Relaxed structures: Fd-3m ZrW2(100) on I4/mmm Y2BiO2(001)

1 cell of ZrW2(100) on 2 of Y2BiO2(001), with [01-1] along [1-10]; the film is strained by +1.4% and +1.4% in the plane and −1.1% along its normal. The learned potential PET-MAD placed the film on the substrate, for up to three pairs of terminations. DFT then relaxed up to 6 Å on each side of the interface, with the rest of the substrate held and the rest of the film rigid, and the same atoms of each slab alone.

The interface (4 Bi, 8 O, 14 W, 8 Y and 7 Zr atoms), relaxed in r2SCAN+rVV10:
41
Lattice="3.8552 3.8552 0 -3.8552 3.8552 0 0 0 38.4" pbc="T T F"
Y -1.931 1.931 7.14
Y 1.924 1.932 7.14
O -0.004 1.931 8.109
O -1.929 3.858 8.112
O 1.926 3.858 8.112
O -0.004 5.786 8.109
Y -0.005 3.856 9.336
Y 3.85 3.856 9.336
Bi -1.928 1.928 11.398
Bi 1.928 1.928 11.398
Y 0.001 0.002 13.531
Y 0.012 3.847 13.517
O -1.914 3.859 14.645
O 0 5.773 14.645
O 0.014 1.931 14.681
O 1.928 3.845 14.681
Y -1.927 1.931 15.71
Y -1.907 5.766 15.742
Bi -3.799 3.805 17.733
Bi -0.215 4.077 18.247
Zr -1.649 1.656 19.451
W -2.529 4.572 20.233
W -0.71 6.392 20.233
Zr 0.334 3.529 21.21
W -0.641 0.649 22.049
W -2.576 2.583 22.053
Zr -1.595 5.458 23.009
W -0.642 2.568 23.953
W 1.294 4.504 23.953
Zr -3.528 3.536 24.881
W 1.292 2.571 25.82
W -0.636 4.499 25.822
Zr -1.6 1.605 26.775
W -2.562 4.499 27.718
W -0.637 6.425 27.716
Zr 0.331 3.534 28.647
W -0.627 0.637 29.593
W -2.56 2.571 29.594
Zr -1.596 5.464 30.449
W -0.573 2.632 31.263
W 1.235 4.444 31.266

The strained slab of Fd-3m ZrW2(100) alone (14 W and 7 Zr atoms), relaxed in r2SCAN+rVV10:
21
Lattice="3.8552 3.8552 0 -3.8552 3.8552 0 0 0 25.6" pbc="T T F"
Zr -1.593 1.6 6.905
W -2.526 4.521 7.709
W -0.66 6.387 7.709
Zr 0.335 3.527 8.604
W -0.627 0.634 9.475
W -2.557 2.564 9.476
Zr -1.592 5.454 10.418
W -0.632 2.559 11.37
W 1.302 4.494 11.37
Zr -3.52 3.527 12.299
W 1.3 2.562 13.238
W -0.628 4.49 13.24
Zr -1.593 1.596 14.193
W -2.554 4.489 15.136
W -0.629 6.416 15.134
Zr 0.339 3.525 16.065
W -0.619 0.628 17.011
W -2.553 2.562 17.012
Zr -1.588 5.455 17.867
W -0.565 2.623 18.681
W 1.243 4.435 18.685

The interface (4 Bi, 8 O, 14 W, 8 Y and 7 Zr atoms), relaxed in r2SCAN+rVV10:
41
Lattice="3.8552 3.8552 0 -3.8552 3.8552 0 0 0 38.4" pbc="T T F"
Y -1.931 1.931 6.697
Y 1.924 1.932 6.697
O -0.004 1.931 7.666
O -1.929 3.858 7.669
O 1.926 3.858 7.669
O -0.004 5.786 7.666
Y -0.005 3.856 8.894
Y 3.85 3.856 8.894
Bi -1.928 1.928 10.955
Bi 1.928 1.928 10.955
Y -3.849 3.854 13.068
Y 0.006 3.854 13.119
O 0 1.906 14.226
O -1.942 3.848 14.227
O 1.955 3.86 14.225
O 0.012 5.802 14.226
Y -1.921 1.926 15.315
Y -1.921 5.782 15.286
Bi 0.013 3.853 17.216
Bi -3.822 3.832 18.979
W -0.828 2.968 19.821
W 0.888 4.684 19.835
Zr -1.896 5.753 20.741
W -0.944 0.948 21.665
W -2.845 2.849 21.663
Zr 0.034 3.826 22.592
W -2.856 4.792 23.516
W -0.932 6.716 23.516
Zr -1.893 1.898 24.465
W 0.998 2.862 25.4
W -0.929 4.789 25.398
Zr -3.821 3.825 26.339
W -0.923 2.868 27.282
W 0.993 4.784 27.28
Zr -1.892 5.751 28.225
W -0.928 0.935 29.156
W -2.853 2.859 29.154
Zr 0.038 3.824 30.091
W -2.842 4.805 30.956
W -0.942 6.704 30.953
Zr -1.895 1.902 31.727

The strained slab of Fd-3m ZrW2(100) alone (14 W and 7 Zr atoms), relaxed in r2SCAN+rVV10:
21
Lattice="3.8552 3.8552 0 -3.8552 3.8552 0 0 0 25.6" pbc="T T F"
W -0.858 2.91 6.906
W 0.953 4.73 6.905
Zr -1.88 5.748 7.69
W -0.913 0.924 8.585
W -2.848 2.861 8.585
Zr 0.047 3.82 9.557
W -2.842 4.786 10.478
W -0.919 6.709 10.478
Zr -1.881 1.893 11.43
W 1.011 2.856 12.359
W -0.917 4.783 12.357
Zr -3.809 3.82 13.298
W -0.911 2.862 14.242
W 1.005 4.779 14.24
Zr -1.88 5.746 15.184
W -0.916 0.93 16.116
W -2.841 2.853 16.113
Zr 0.05 3.818 17.05
W -2.829 4.799 17.916
W -0.93 6.698 17.912
Zr -1.883 1.897 18.686

The interface (4 Bi, 8 O, 14 W, 8 Y and 7 Zr atoms), relaxed in r2SCAN+rVV10:
41
Lattice="3.8552 3.8552 0 -3.8552 3.8552 0 0 0 38.4" pbc="T T F"
Bi -0.008 3.854 6.533
Bi 3.847 3.854 6.533
Y 1.917 1.928 8.997
Y 1.917 5.783 8.997
O -0.009 1.929 10.117
O -1.936 3.856 10.117
O 1.919 3.856 10.117
O -0.009 5.784 10.117
Y -0.011 3.858 11.204
Y 3.845 3.858 11.204
Bi -1.928 1.928 13.414
Bi 1.928 1.928 13.414
Y -0.001 0.003 15.628
Y -0.007 3.864 15.606
O -0.026 1.94 16.743
O 1.917 3.883 16.743
O -1.924 3.842 16.758
O 0.015 5.781 16.758
Y 1.916 1.941 17.754
Y -1.928 1.929 17.861
Zr -0.045 3.9 20.219
W 0.905 1.007 20.78
W 2.847 2.95 20.781
Zr 1.875 5.834 21.781
W 0.919 2.935 22.708
W -1.024 4.878 22.705
Zr 3.802 3.907 23.614
W -1.02 2.941 24.564
W 0.912 4.874 24.564
Zr 1.874 1.98 25.497
W 2.838 4.871 26.436
W 0.91 6.799 26.438
Zr -0.054 3.904 27.392
W 0.91 1.015 28.333
W 2.84 2.943 28.335
Zr -1.978 1.979 29.264
W 0.919 2.937 30.209
W -1.014 4.871 30.21
Zr -0.05 0.053 31.065
W -1.074 2.888 31.883
W 0.973 4.932 31.879
